Relaxed structures from a DFT study of an adlayer of atomic Br on Si/Ti-terminated C54-TiSi2(131) (axes a < b < c)

They can include metastable forms and reference structures, such as a clean host or a free molecule. Learned potentials proposed many of the starting structures, and made any amorphous part.

A slab (BrSi48Ti24), relaxed in rev-vdW-DF2 with the first 36 atoms held:
73
Lattice="11.2998 0 0 -0.3276 9.7828 0 0 0 25" pbc="T T F"
Ti 2.534 0.134 6.02
Si -0.004 1.211 6
Si 8.731 2.317 6.04
Ti 6.192 3.394 6.02
Si 3.653 4.472 6
Si 1.088 5.578 6.04
Ti 9.849 6.655 6.02
Si 7.311 7.733 6
Si 4.746 8.839 6.04
Si 6.667 0.95 6.575
Si 4.103 2.057 6.615
Ti 1.564 3.134 6.596
Si 10.325 4.211 6.575
Si 7.76 5.317 6.615
Ti 5.221 6.395 6.596
Si 2.682 7.472 6.575
Si 0.117 8.578 6.615
Ti 8.879 9.656 6.596
Si 4.083 0.167 8.302
Si 1.518 1.274 8.342
Ti 10.279 2.351 8.322
Si 7.74 3.428 8.302
Si 5.175 4.535 8.342
Ti 2.636 5.612 8.322
Si 0.098 6.689 8.302
Si 8.832 7.796 8.342
Ti 6.294 8.873 8.322
Si 8.189 1.013 8.918
Ti 5.651 2.09 8.898
Si 3.112 3.168 8.878
Si 0.547 4.274 8.918
Ti 9.308 5.351 8.898
Si 6.769 6.428 8.878
Si 4.204 7.535 8.918
Ti 1.666 8.612 8.898
Si 10.427 9.69 8.878
Si 0.514 2.386 10.628
Si 4.175 5.649 10.628
Si 7.832 8.912 10.636
Si 5.604 0.261 10.682
Ti 3.045 1.33 10.683
Si 9.258 3.526 10.691
Ti 6.705 4.592 10.678
Si 1.613 6.78 10.686
Ti 10.366 7.85 10.673
Ti 9.731 1.045 11.21
Si 7.233 2.15 11.184
Ti 2.101 4.292 11.175
Si 10.89 5.407 11.209
Ti 5.741 7.562 11.181
Si 3.244 8.669 11.179
Si 4.615 3.258 11.274
Si 8.273 6.522 11.296
Si 0.623 9.778 11.289
Ti 7.131 0.29 12.9
Si 4.682 1.283 12.905
Ti 10.793 3.535 12.905
Si 8.333 4.558 12.904
Ti 3.145 6.802 12.886
Si 0.7 7.79 12.898
Si 1.968 2.479 12.964
Si 5.643 5.736 12.975
Si 9.293 8.986 12.955
Ti 2.549 0 13.448
Ti 6.208 3.267 13.45
Si 11.262 1.037 13.492
Si 8.739 2.122 13.525
Si 3.617 4.308 13.465
Si 1.155 5.314 13.505
Si 7.21 7.586 13.453
Si 4.763 8.624 13.513
Ti 9.857 6.54 13.611
Br 9.86 6.635 15.997

A slab (BrSi48Ti24), relaxed in rev-vdW-DF2 with the first 36 atoms held:
73
Lattice="11.2998 0 0 -0.3276 9.7828 0 0 0 25" pbc="T T F"
Ti 2.534 0.134 6.02
Si -0.004 1.211 6
Si 8.731 2.317 6.04
Ti 6.192 3.394 6.02
Si 3.653 4.472 6
Si 1.088 5.578 6.04
Ti 9.849 6.655 6.02
Si 7.311 7.733 6
Si 4.746 8.839 6.04
Si 6.667 0.95 6.575
Si 4.103 2.057 6.615
Ti 1.564 3.134 6.596
Si 10.325 4.211 6.575
Si 7.76 5.317 6.615
Ti 5.221 6.395 6.596
Si 2.682 7.472 6.575
Si 0.117 8.578 6.615
Ti 8.879 9.656 6.596
Si 4.083 0.167 8.302
Si 1.518 1.274 8.342
Ti 10.279 2.351 8.322
Si 7.74 3.428 8.302
Si 5.175 4.535 8.342
Ti 2.636 5.612 8.322
Si 0.098 6.689 8.302
Si 8.832 7.796 8.342
Ti 6.294 8.873 8.322
Si 8.189 1.013 8.918
Ti 5.651 2.09 8.898
Si 3.112 3.168 8.878
Si 0.547 4.274 8.918
Ti 9.308 5.351 8.898
Si 6.769 6.428 8.878
Si 4.204 7.535 8.918
Ti 1.666 8.612 8.898
Si 10.427 9.69 8.878
Si 0.53 2.398 10.623
Si 4.169 5.654 10.627
Si 5.625 0.249 10.681
Ti 3.044 1.329 10.651
Si 9.261 3.514 10.688
Ti 6.706 4.58 10.69
Si 1.609 6.786 10.684
Ti 10.351 7.86 10.686
Si 7.822 8.914 10.66
Ti 9.763 1.032 11.134
Si 7.233 2.128 11.212
Ti 2.085 4.31 11.199
Si 10.879 5.42 11.179
Ti 5.737 7.553 11.232
Si 3.248 8.672 11.189
Si 0.962 0.001 11.259
Si 4.6 3.272 11.27
Si 8.256 6.517 11.301
Si 4.605 1.294 12.781
Ti 10.812 3.556 12.877
Si 8.338 4.528 12.919
Ti 3.141 6.801 12.889
Si 0.684 7.817 12.904
Ti 7.096 0.354 13.046
Si 2.008 2.481 12.977
Si 5.623 5.696 12.989
Si 9.27 9.046 12.979
Ti 2.534 0.009 13.448
Si -0.011 1.05 13.445
Ti 9.844 6.545 13.449
Si 8.908 2.038 13.454
Ti 6.207 3.207 13.53
Si 3.571 4.335 13.494
Si 1.087 5.393 13.519
Si 7.274 7.572 13.474
Si 4.705 8.652 13.522
Br 6.296 1.737 15.553

A slab (BrSi48Ti24), relaxed in rev-vdW-DF2 with the first 36 atoms held:
73
Lattice="11.2998 0 0 -0.3276 9.7828 0 0 0 25" pbc="T T F"
Ti 2.534 0.134 6.02
Si -0.004 1.211 6
Si 8.731 2.317 6.04
Ti 6.192 3.394 6.02
Si 3.653 4.472 6
Si 1.088 5.578 6.04
Ti 9.849 6.655 6.02
Si 7.311 7.733 6
Si 4.746 8.839 6.04
Si 6.667 0.95 6.575
Si 4.103 2.057 6.615
Ti 1.564 3.134 6.596
Si 10.325 4.211 6.575
Si 7.76 5.317 6.615
Ti 5.221 6.395 6.596
Si 2.682 7.472 6.575
Si 0.117 8.578 6.615
Ti 8.879 9.656 6.596
Si 4.083 0.167 8.302
Si 1.518 1.274 8.342
Ti 10.279 2.351 8.322
Si 7.74 3.428 8.302
Si 5.175 4.535 8.342
Ti 2.636 5.612 8.322
Si 0.098 6.689 8.302
Si 8.832 7.796 8.342
Ti 6.294 8.873 8.322
Si 8.189 1.013 8.918
Ti 5.651 2.09 8.898
Si 3.112 3.168 8.878
Si 0.547 4.274 8.918
Ti 9.308 5.351 8.898
Si 6.769 6.428 8.878
Si 4.204 7.535 8.918
Ti 1.666 8.612 8.898
Si 10.427 9.69 8.878
Si 4.187 5.659 10.623
Si 7.827 8.915 10.627
Si 5.594 0.264 10.684
Ti 3.037 1.338 10.686
Si 0.507 2.392 10.66
Si 9.282 3.51 10.682
Ti 6.702 4.59 10.651
Si 1.619 6.775 10.688
Ti 10.363 7.84 10.69
Ti 2.12 4.292 11.135
Ti 9.722 1.031 11.233
Si 7.233 2.15 11.189
Si 10.891 5.388 11.213
Ti 5.743 7.571 11.199
Si 3.236 8.681 11.179
Si 4.619 3.261 11.258
Si 8.257 6.533 11.271
Si 0.614 9.778 11.3
Si 8.262 4.554 12.783
Ti 7.126 0.279 12.889
Si 4.669 1.296 12.904
Ti 3.17 6.816 12.876
Si 0.695 7.788 12.919
Si 1.956 2.523 12.979
Ti 10.754 3.614 13.045
Si 5.666 5.742 12.977
Si 9.281 8.957 12.989
Ti 2.529 0.022 13.449
Ti 6.191 3.27 13.447
Si 3.646 4.31 13.445
Si 11.26 1.049 13.474
Si 8.689 2.13 13.523
Si 1.265 5.299 13.456
Ti 9.864 6.468 13.529
Si 7.228 7.596 13.494
Si 4.744 8.654 13.519
Br 9.948 5.008 15.557

A slab (Br2Si48Ti24), relaxed in rev-vdW-DF2 with the first 36 atoms held:
74
Lattice="11.2998 0 0 -0.3276 9.7828 0 0 0 25" pbc="T T F"
Ti 2.534 0.134 6.02
Si -0.004 1.211 6
Si 8.731 2.317 6.04
Ti 6.192 3.394 6.02
Si 3.653 4.472 6
Si 1.088 5.578 6.04
Ti 9.849 6.655 6.02
Si 7.311 7.733 6
Si 4.746 8.839 6.04
Si 6.667 0.95 6.575
Si 4.103 2.057 6.615
Ti 1.564 3.134 6.596
Si 10.325 4.211 6.575
Si 7.76 5.317 6.615
Ti 5.221 6.395 6.596
Si 2.682 7.472 6.575
Si 0.117 8.578 6.615
Ti 8.879 9.656 6.596
Si 4.083 0.167 8.302
Si 1.518 1.274 8.342
Ti 10.279 2.351 8.322
Si 7.74 3.428 8.302
Si 5.175 4.535 8.342
Ti 2.636 5.612 8.322
Si 0.098 6.689 8.302
Si 8.832 7.796 8.342
Ti 6.294 8.873 8.322
Si 8.189 1.013 8.918
Ti 5.651 2.09 8.898
Si 3.112 3.168 8.878
Si 0.547 4.274 8.918
Ti 9.308 5.351 8.898
Si 6.769 6.428 8.878
Si 4.204 7.535 8.918
Ti 1.666 8.612 8.898
Si 10.427 9.69 8.878
Si 0.521 2.387 10.637
Si 4.175 5.646 10.636
Si 7.833 8.905 10.631
Si 5.596 0.262 10.695
Ti 3.056 1.332 10.668
Si 9.256 3.52 10.688
Ti 6.71 4.59 10.675
Si 1.615 6.789 10.693
Ti 10.363 7.855 10.679
Ti 9.739 1.03 11.155
Si 7.232 2.143 11.198
Ti 2.084 4.305 11.181
Si 10.889 5.412 11.18
Ti 5.758 7.555 11.178
Si 3.25 8.67 11.207
Si 4.615 3.255 11.303
Si 8.273 6.514 11.281
Si 0.638 9.779 11.288
Ti 7.132 0.272 12.897
Si 4.68 1.28 12.895
Ti 10.786 3.545 12.892
Si 8.344 4.529 12.896
Ti 3.151 6.8 12.91
Si 0.691 7.815 12.906
Si 1.985 2.471 12.961
Si 5.627 5.733 12.958
Si 9.292 9.005 12.981
Si 11.206 1.055 13.44
Si 8.795 2.051 13.497
Si 3.544 4.314 13.462
Si 1.101 5.372 13.521
Ti 9.863 6.522 13.451
Si 7.272 7.557 13.473
Si 4.806 8.587 13.511
Ti 2.543 0.019 13.609
Ti 6.2 3.272 13.606
Br 2.56 0.159 15.981
Br 6.186 3.344 15.981

A slab (Br2Si48Ti24), relaxed in rev-vdW-DF2 with the first 36 atoms held:
74
Lattice="11.2998 0 0 -0.3276 9.7828 0 0 0 25" pbc="T T F"
Ti 2.534 0.134 6.02
Si -0.004 1.211 6
Si 8.731 2.317 6.04
Ti 6.192 3.394 6.02
Si 3.653 4.472 6
Si 1.088 5.578 6.04
Ti 9.849 6.655 6.02
Si 7.311 7.733 6
Si 4.746 8.839 6.04
Si 6.667 0.95 6.575
Si 4.103 2.057 6.615
Ti 1.564 3.134 6.596
Si 10.325 4.211 6.575
Si 7.76 5.317 6.615
Ti 5.221 6.395 6.596
Si 2.682 7.472 6.575
Si 0.117 8.578 6.615
Ti 8.879 9.656 6.596
Si 4.083 0.167 8.302
Si 1.518 1.274 8.342
Ti 10.279 2.351 8.322
Si 7.74 3.428 8.302
Si 5.175 4.535 8.342
Ti 2.636 5.612 8.322
Si 0.098 6.689 8.302
Si 8.832 7.796 8.342
Ti 6.294 8.873 8.322
Si 8.189 1.013 8.918
Ti 5.651 2.09 8.898
Si 3.112 3.168 8.878
Si 0.547 4.274 8.918
Ti 9.308 5.351 8.898
Si 6.769 6.428 8.878
Si 4.204 7.535 8.918
Ti 1.666 8.612 8.898
Si 10.427 9.69 8.878
Si 0.53 2.393 10.623
Si 4.173 5.649 10.629
Si 5.625 0.251 10.681
Ti 3.044 1.33 10.651
Si 9.259 3.518 10.694
Ti 6.709 4.583 10.684
Si 1.606 6.785 10.69
Ti 10.357 7.861 10.679
Si 7.825 8.913 10.671
Ti 9.762 1.036 11.136
Si 7.235 2.13 11.212
Ti 2.097 4.298 11.173
Si 10.882 5.419 11.201
Ti 5.732 7.551 11.202
Si 3.249 8.673 11.187
Si 4.608 3.267 11.264
Si 8.263 6.515 11.316
Si 0.634 9.778 11.267
Si 4.606 1.287 12.781
Ti 10.818 3.547 12.882
Si 8.331 4.538 12.915
Ti 3.14 6.795 12.882
Si 0.688 7.8 12.895
Si 2.002 2.486 12.981
Si 5.637 5.703 13
Si 9.273 9.046 12.976
Ti 7.096 0.358 13.052
Ti 2.532 0.003 13.45
Si 7.207 7.594 13.438
Si -0.015 1.042 13.457
Si 8.907 2.05 13.455
Ti 6.208 3.204 13.531
Si 3.582 4.327 13.472
Si 1.136 5.34 13.508
Si 4.71 8.639 13.52
Ti 9.832 6.563 13.61
Br 6.298 1.714 15.537
Br 9.856 6.686 15.99

A slab (Br2Si48Ti24), relaxed in rev-vdW-DF2 with the first 36 atoms held:
74
Lattice="11.2998 0 0 -0.3276 9.7828 0 0 0 25" pbc="T T F"
Ti 2.534 0.134 6.02
Si -0.004 1.211 6
Si 8.731 2.317 6.04
Ti 6.192 3.394 6.02
Si 3.653 4.472 6
Si 1.088 5.578 6.04
Ti 9.849 6.655 6.02
Si 7.311 7.733 6
Si 4.746 8.839 6.04
Si 6.667 0.95 6.575
Si 4.103 2.057 6.615
Ti 1.564 3.134 6.596
Si 10.325 4.211 6.575
Si 7.76 5.317 6.615
Ti 5.221 6.395 6.596
Si 2.682 7.472 6.575
Si 0.117 8.578 6.615
Ti 8.879 9.656 6.596
Si 4.083 0.167 8.302
Si 1.518 1.274 8.342
Ti 10.279 2.351 8.322
Si 7.74 3.428 8.302
Si 5.175 4.535 8.342
Ti 2.636 5.612 8.322
Si 0.098 6.689 8.302
Si 8.832 7.796 8.342
Ti 6.294 8.873 8.322
Si 8.189 1.013 8.918
Ti 5.651 2.09 8.898
Si 3.112 3.168 8.878
Si 0.547 4.274 8.918
Ti 9.308 5.351 8.898
Si 6.769 6.428 8.878
Si 4.204 7.535 8.918
Ti 1.666 8.612 8.898
Si 10.427 9.69 8.878
Si 0.511 2.388 10.624
Ti 10.367 7.851 10.641
Si 7.848 8.919 10.63
Si 5.603 0.255 10.69
Ti 3.049 1.319 10.693
Si 9.248 3.531 10.693
Ti 6.697 4.601 10.68
Si 4.169 5.652 10.666
Si 1.638 6.767 10.684
Ti 5.775 7.553 11.117
Ti 9.728 1.053 11.201
Si 7.223 2.163 11.183
Ti 2.091 4.279 11.197
Si 10.894 5.412 11.212
Si 3.245 8.647 11.204
Si 0.942 0.005 11.278
Si 4.606 3.254 11.29
Si 8.284 6.521 11.269
Si 0.619 7.798 12.78
Ti 7.157 0.302 12.88
Si 4.68 1.274 12.922
Ti 10.789 3.529 12.894
Si 8.322 4.563 12.899
Si 1.956 2.445 12.991
Si 5.63 5.786 12.987
Si 9.326 8.998 12.959
Ti 3.104 6.88 13.052
Si 3.608 4.313 13.45
Si 7.258 7.583 13.417
Si 4.916 8.578 13.426
Si 11.213 1.065 13.504
Si 8.726 2.145 13.531
Ti 6.186 3.287 13.454
Si 1.096 5.337 13.51
Ti 2.224 9.72 13.528
Ti 9.841 6.54 13.602
Br 2.364 8.251 15.533
Br 9.853 6.687 15.979

A slab (Br3Si48Ti24), relaxed in rev-vdW-DF2 with the first 36 atoms held:
75
Lattice="11.2998 0 0 -0.3276 9.7828 0 0 0 25" pbc="T T F"
Ti 2.534 0.134 6.02
Si -0.004 1.211 6
Si 8.731 2.317 6.04
Ti 6.192 3.394 6.02
Si 3.653 4.472 6
Si 1.088 5.578 6.04
Ti 9.849 6.655 6.02
Si 7.311 7.733 6
Si 4.746 8.839 6.04
Si 6.667 0.95 6.575
Si 4.103 2.057 6.615
Ti 1.564 3.134 6.596
Si 10.325 4.211 6.575
Si 7.76 5.317 6.615
Ti 5.221 6.395 6.596
Si 2.682 7.472 6.575
Si 0.117 8.578 6.615
Ti 8.879 9.656 6.596
Si 4.083 0.167 8.302
Si 1.518 1.274 8.342
Ti 10.279 2.351 8.322
Si 7.74 3.428 8.302
Si 5.175 4.535 8.342
Ti 2.636 5.612 8.322
Si 0.098 6.689 8.302
Si 8.832 7.796 8.342
Ti 6.294 8.873 8.322
Si 8.189 1.013 8.918
Ti 5.651 2.09 8.898
Si 3.112 3.168 8.878
Si 0.547 4.274 8.918
Ti 9.308 5.351 8.898
Si 6.769 6.428 8.878
Si 4.204 7.535 8.918
Ti 1.666 8.612 8.898
Si 10.427 9.69 8.878
Si 0.52 2.381 10.639
Si 4.178 5.642 10.639
Si 7.835 8.903 10.638
Si 5.595 0.264 10.696
Ti 3.054 1.332 10.669
Si 9.252 3.525 10.697
Ti 6.712 4.593 10.669
Si 1.61 6.786 10.697
Ti 10.369 7.854 10.669
Ti 9.737 1.033 11.158
Si 7.233 2.146 11.201
Ti 2.094 4.294 11.157
Si 10.89 5.407 11.201
Ti 5.752 7.555 11.157
Si 3.248 8.668 11.201
Si 4.62 3.252 11.295
Si 8.278 6.512 11.294
Si 0.635 9.773 11.295
Ti 7.13 0.273 12.902
Si 4.678 1.275 12.894
Ti 10.787 3.534 12.902
Si 8.335 4.537 12.895
Ti 3.145 6.795 12.902
Si 0.692 7.797 12.895
Si 1.977 2.478 12.967
Si 5.635 5.738 12.969
Si 9.291 8.999 12.968
Si 11.196 1.045 13.448
Si 3.553 4.308 13.448
Si 7.211 7.568 13.448
Si 8.785 2.06 13.507
Si 1.143 5.321 13.506
Si 4.801 8.581 13.507
Ti 2.538 0.01 13.609
Ti 6.195 3.27 13.609
Ti 9.853 6.531 13.609
Br 2.543 0.118 15.974
Br 6.196 3.38 15.975
Br 9.854 6.638 15.975

A slab (Br3Si48Ti24), relaxed in rev-vdW-DF2 with the first 36 atoms held:
75
Lattice="11.2998 0 0 -0.3276 9.7828 0 0 0 25" pbc="T T F"
Ti 2.534 0.134 6.02
Si -0.004 1.211 6
Si 8.731 2.317 6.04
Ti 6.192 3.394 6.02
Si 3.653 4.472 6
Si 1.088 5.578 6.04
Ti 9.849 6.655 6.02
Si 7.311 7.733 6
Si 4.746 8.839 6.04
Si 6.667 0.95 6.575
Si 4.103 2.057 6.615
Ti 1.564 3.134 6.596
Si 10.325 4.211 6.575
Si 7.76 5.317 6.615
Ti 5.221 6.395 6.596
Si 2.682 7.472 6.575
Si 0.117 8.578 6.615
Ti 8.879 9.656 6.596
Si 4.083 0.167 8.302
Si 1.518 1.274 8.342
Ti 10.279 2.351 8.322
Si 7.74 3.428 8.302
Si 5.175 4.535 8.342
Ti 2.636 5.612 8.322
Si 0.098 6.689 8.302
Si 8.832 7.796 8.342
Ti 6.294 8.873 8.322
Si 8.189 1.013 8.918
Ti 5.651 2.09 8.898
Si 3.112 3.168 8.878
Si 0.547 4.274 8.918
Ti 9.308 5.351 8.898
Si 6.769 6.428 8.878
Si 4.204 7.535 8.918
Ti 1.666 8.612 8.898
Si 10.427 9.69 8.878
Ti 6.709 4.59 10.64
Si 4.191 5.653 10.629
Si 7.83 8.906 10.628
Si 5.587 0.269 10.698
Ti 3.046 1.341 10.672
Si 0.515 2.39 10.675
Si 9.28 3.508 10.683
Si 1.614 6.781 10.696
Ti 10.366 7.844 10.688
Ti 2.117 4.297 11.118
Ti 9.73 1.018 11.175
Si 7.237 2.149 11.207
Si 10.887 5.39 11.206
Ti 5.753 7.563 11.176
Si 3.241 8.682 11.203
Si 4.626 3.254 11.277
Si 8.263 6.522 11.27
Si 0.627 9.774 11.305
Si 8.261 4.531 12.78
Ti 7.129 0.264 12.888
Si 4.668 1.283 12.893
Ti 3.178 6.811 12.884
Si 0.688 7.804 12.919
Si 1.972 2.525 12.979
Si 5.663 5.74 12.961
Si 9.284 8.975 13.009
Ti 10.745 3.62 13.053
Si 11.198 1.07 13.424
Si 3.592 4.314 13.431
Si 1.255 5.325 13.429
Si 8.739 2.067 13.51
Ti 9.866 6.457 13.533
Si 7.236 7.58 13.482
Si 4.789 8.611 13.521
Ti 2.518 0.041 13.611
Ti 6.183 3.268 13.604
Br 10.011 4.971 15.523
Br 2.555 0.195 15.978
Br 6.185 3.403 15.972

A slab (Br3Si48Ti24), relaxed in rev-vdW-DF2 with the first 36 atoms held:
75
Lattice="11.2998 0 0 -0.3276 9.7828 0 0 0 25" pbc="T T F"
Ti 2.534 0.134 6.02
Si -0.004 1.211 6
Si 8.731 2.317 6.04
Ti 6.192 3.394 6.02
Si 3.653 4.472 6
Si 1.088 5.578 6.04
Ti 9.849 6.655 6.02
Si 7.311 7.733 6
Si 4.746 8.839 6.04
Si 6.667 0.95 6.575
Si 4.103 2.057 6.615
Ti 1.564 3.134 6.596
Si 10.325 4.211 6.575
Si 7.76 5.317 6.615
Ti 5.221 6.395 6.596
Si 2.682 7.472 6.575
Si 0.117 8.578 6.615
Ti 8.879 9.656 6.596
Si 4.083 0.167 8.302
Si 1.518 1.274 8.342
Ti 10.279 2.351 8.322
Si 7.74 3.428 8.302
Si 5.175 4.535 8.342
Ti 2.636 5.612 8.322
Si 0.098 6.689 8.302
Si 8.832 7.796 8.342
Ti 6.294 8.873 8.322
Si 8.189 1.013 8.918
Ti 5.651 2.09 8.898
Si 3.112 3.168 8.878
Si 0.547 4.274 8.918
Ti 9.308 5.351 8.898
Si 6.769 6.428 8.878
Si 4.204 7.535 8.918
Ti 1.666 8.612 8.898
Si 10.427 9.69 8.878
Ti 6.698 4.599 10.646
Si 7.843 8.915 10.62
Si 5.59 0.262 10.698
Ti 3.042 1.332 10.689
Si 0.508 2.393 10.67
Si 9.271 3.512 10.687
Si 4.183 5.66 10.666
Si 1.641 6.766 10.684
Ti 10.361 7.842 10.657
Ti 2.11 4.282 11.129
Ti 5.776 7.565 11.133
Ti 9.73 1.026 11.189
Si 7.229 2.161 11.206
Si 10.889 5.389 11.209
Si 3.239 8.666 11.212
Si 0.938 0.002 11.287
Si 4.617 3.252 11.292
Si 8.268 6.523 11.258
Si 8.25 4.54 12.783
Si 0.616 7.794 12.796
Ti 7.159 0.276 12.872
Si 4.662 1.283 12.912
Si 1.963 2.508 13.022
Ti 10.738 3.609 13.039
Si 5.64 5.792 12.979
Ti 3.128 6.893 13.03
Si 9.315 8.981 13.008
Si 3.588 4.336 13.413
Si 1.216 5.318 13.432
Si 11.218 1.079 13.458
Si 8.723 2.093 13.515
Ti 9.848 6.458 13.532
Si 7.277 7.579 13.454
Si 4.907 8.592 13.461
Ti 2.196 9.754 13.534
Ti 6.159 3.299 13.606
Br 9.967 4.997 15.538
Br 2.307 8.278 15.536
Br 6.188 3.471 15.976

A slab (Br5Si48Ti24), relaxed in rev-vdW-DF2 with the first 36 atoms held:
77
Lattice="11.2998 0 0 -0.3276 9.7828 0 0 0 25" pbc="T T F"
Ti 2.534 0.134 6.02
Si -0.004 1.211 6
Si 8.731 2.317 6.04
Ti 6.192 3.394 6.02
Si 3.653 4.472 6
Si 1.088 5.578 6.04
Ti 9.849 6.655 6.02
Si 7.311 7.733 6
Si 4.746 8.839 6.04
Si 6.667 0.95 6.575
Si 4.103 2.057 6.615
Ti 1.564 3.134 6.596
Si 10.325 4.211 6.575
Si 7.76 5.317 6.615
Ti 5.221 6.395 6.596
Si 2.682 7.472 6.575
Si 0.117 8.578 6.615
Ti 8.879 9.656 6.596
Si 4.083 0.167 8.302
Si 1.518 1.274 8.342
Ti 10.279 2.351 8.322
Si 7.74 3.428 8.302
Si 5.175 4.535 8.342
Ti 2.636 5.612 8.322
Si 0.098 6.689 8.302
Si 8.832 7.796 8.342
Ti 6.294 8.873 8.322
Si 8.189 1.013 8.918
Ti 5.651 2.09 8.898
Si 3.112 3.168 8.878
Si 0.547 4.274 8.918
Ti 9.308 5.351 8.898
Si 6.769 6.428 8.878
Si 4.204 7.535 8.918
Ti 1.666 8.612 8.898
Si 10.427 9.69 8.878
Si 0.513 2.382 10.618
Si 4.179 5.658 10.618
Si 7.841 8.907 10.611
Si 5.568 0.259 10.679
Ti 3.053 1.34 10.671
Si 9.245 3.522 10.69
Ti 6.706 4.586 10.674
Si 1.598 6.761 10.677
Ti 10.371 7.831 10.655
Si 3.212 8.643 11.148
Si 7.176 2.121 11.158
Ti 2.093 4.298 11.162
Si 10.891 5.379 11.206
Si 8.311 6.478 11.177
Si 0.663 9.732 11.192
Ti 9.722 1.048 11.284
Si 4.598 3.277 11.281
Ti 5.749 7.578 11.282
Ti 7.112 0.215 12.892
Si 4.636 1.347 12.911
Ti 10.778 3.497 12.923
Si 8.291 4.588 12.921
Ti 3.12 6.756 12.872
Si 0.684 7.784 12.892
Si 9.314 8.911 12.934
Si 2.004 2.486 12.953
Si 5.599 5.683 12.974
Si 0.065 0.886 13.332
Si 8.562 2.172 13.383
Si 7.371 7.396 13.393
Si 4.563 8.701 13.36
Si 3.527 4.309 13.506
Si 1.131 5.292 13.514
Ti 2.51 0.007 13.594
Ti 6.173 3.273 13.626
Ti 9.871 6.494 13.606
Br 10.3 2.356 15.328
Br 6.491 8.884 15.325
Br 2.502 0.238 15.962
Br 6.268 3.354 15.995
Br 9.862 6.669 15.976

A slab (Br5Si48Ti24), relaxed in rev-vdW-DF2 with the first 36 atoms held:
77
Lattice="11.2998 0 0 -0.3276 9.7828 0 0 0 25" pbc="T T F"
Ti 2.534 0.134 6.02
Si -0.004 1.211 6
Si 8.731 2.317 6.04
Ti 6.192 3.394 6.02
Si 3.653 4.472 6
Si 1.088 5.578 6.04
Ti 9.849 6.655 6.02
Si 7.311 7.733 6
Si 4.746 8.839 6.04
Si 6.667 0.95 6.575
Si 4.103 2.057 6.615
Ti 1.564 3.134 6.596
Si 10.325 4.211 6.575
Si 7.76 5.317 6.615
Ti 5.221 6.395 6.596
Si 2.682 7.472 6.575
Si 0.117 8.578 6.615
Ti 8.879 9.656 6.596
Si 4.083 0.167 8.302
Si 1.518 1.274 8.342
Ti 10.279 2.351 8.322
Si 7.74 3.428 8.302
Si 5.175 4.535 8.342
Ti 2.636 5.612 8.322
Si 0.098 6.689 8.302
Si 8.832 7.796 8.342
Ti 6.294 8.873 8.322
Si 8.189 1.013 8.918
Ti 5.651 2.09 8.898
Si 3.112 3.168 8.878
Si 0.547 4.274 8.918
Ti 9.308 5.351 8.898
Si 6.769 6.428 8.878
Si 4.204 7.535 8.918
Ti 1.666 8.612 8.898
Si 10.427 9.69 8.878
Ti 3.058 1.311 10.631
Si 0.549 2.401 10.61
Si 4.16 5.655 10.607
Si 5.583 0.199 10.66
Si 9.266 3.511 10.657
Ti 6.7 4.606 10.722
Si 1.595 6.788 10.688
Ti 10.363 7.863 10.681
Si 7.83 8.925 10.655
Si 7.115 2.086 11.079
Ti 9.764 1.046 11.239
Si 4.617 3.237 11.185
Si 10.821 5.407 11.18
Ti 5.746 7.537 11.176
Si 3.236 8.637 11.196
Si 0.677 9.75 11.173
Ti 2.081 4.326 11.311
Si 8.265 6.541 11.272
Si 4.613 1.273 12.765
Si 2.039 2.391 12.929
Ti 10.832 3.529 12.896
Ti 3.148 6.764 12.909
Si 0.655 7.89 12.921
Ti 7.084 0.34 13.004
Si 8.594 2.417 12.991
Si 8.223 4.76 13.042
Si 5.638 5.761 13.045
Si 9.295 8.99 12.967
Si 0.074 0.93 13.411
Si 3.756 4.182 13.364
Si 0.933 5.5 13.404
Ti 6.201 3.199 13.499
Si 7.202 7.621 13.462
Si 4.765 8.576 13.489
Ti 2.242 9.77 13.602
Ti 9.837 6.602 13.653
Br 10.597 2.368 15.297
Br 6.678 1.613 15.43
Br 2.626 5.669 15.354
Br 2.62 0.174 15.974
Br 9.976 6.763 16.021

A slab (Br5Si48Ti24), relaxed in rev-vdW-DF2 with the first 36 atoms held:
77
Lattice="11.2998 0 0 -0.3276 9.7828 0 0 0 25" pbc="T T F"
Ti 2.534 0.134 6.02
Si -0.004 1.211 6
Si 8.731 2.317 6.04
Ti 6.192 3.394 6.02
Si 3.653 4.472 6
Si 1.088 5.578 6.04
Ti 9.849 6.655 6.02
Si 7.311 7.733 6
Si 4.746 8.839 6.04
Si 6.667 0.95 6.575
Si 4.103 2.057 6.615
Ti 1.564 3.134 6.596
Si 10.325 4.211 6.575
Si 7.76 5.317 6.615
Ti 5.221 6.395 6.596
Si 2.682 7.472 6.575
Si 0.117 8.578 6.615
Ti 8.879 9.656 6.596
Si 4.083 0.167 8.302
Si 1.518 1.274 8.342
Ti 10.279 2.351 8.322
Si 7.74 3.428 8.302
Si 5.175 4.535 8.342
Ti 2.636 5.612 8.322
Si 0.098 6.689 8.302
Si 8.832 7.796 8.342
Ti 6.294 8.873 8.322
Si 8.189 1.013 8.918
Ti 5.651 2.09 8.898
Si 3.112 3.168 8.878
Si 0.547 4.274 8.918
Ti 9.308 5.351 8.898
Si 6.769 6.428 8.878
Si 4.204 7.535 8.918
Ti 1.666 8.612 8.898
Si 10.427 9.69 8.878
Ti 3.076 1.324 10.642
Si 0.523 2.392 10.631
Si 4.179 5.649 10.619
Si 7.833 8.908 10.618
Si 5.595 0.272 10.689
Si 9.239 3.507 10.695
Ti 6.715 4.576 10.653
Si 1.582 6.774 10.708
Ti 10.367 7.855 10.684
Ti 9.74 1.038 11.137
Si 3.203 8.643 11.143
Si 7.222 2.134 11.198
Ti 2.078 4.303 11.216
Si 10.844 5.367 11.153
Si 8.312 6.466 11.182
Si 0.962 0.013 11.254
Si 4.609 3.276 11.283
Ti 5.733 7.577 11.271
Ti 7.138 0.26 12.921
Si 4.653 1.352 12.902
Si 2.045 2.423 12.88
Ti 10.807 3.53 12.948
Si 8.332 4.546 12.907
Ti 3.155 6.78 12.882
Si 0.657 7.897 12.932
Si 9.305 9.036 12.94
Si 5.634 5.673 12.95
Si 7.378 7.433 13.294
Si 11.218 1.033 13.415
Si 1.069 5.494 13.385
Si 4.594 8.741 13.373
Si 8.776 2.069 13.475
Si 3.601 4.291 13.468
Ti 2.518 0.039 13.611
Ti 6.214 3.268 13.623
Ti 9.823 6.579 13.578
Br 0.523 4.075 15.34
Br 6.305 8.915 15.314
Br 9.634 7.002 15.918
Br 2.59 0.227 15.976
Br 6.286 3.373 15.993
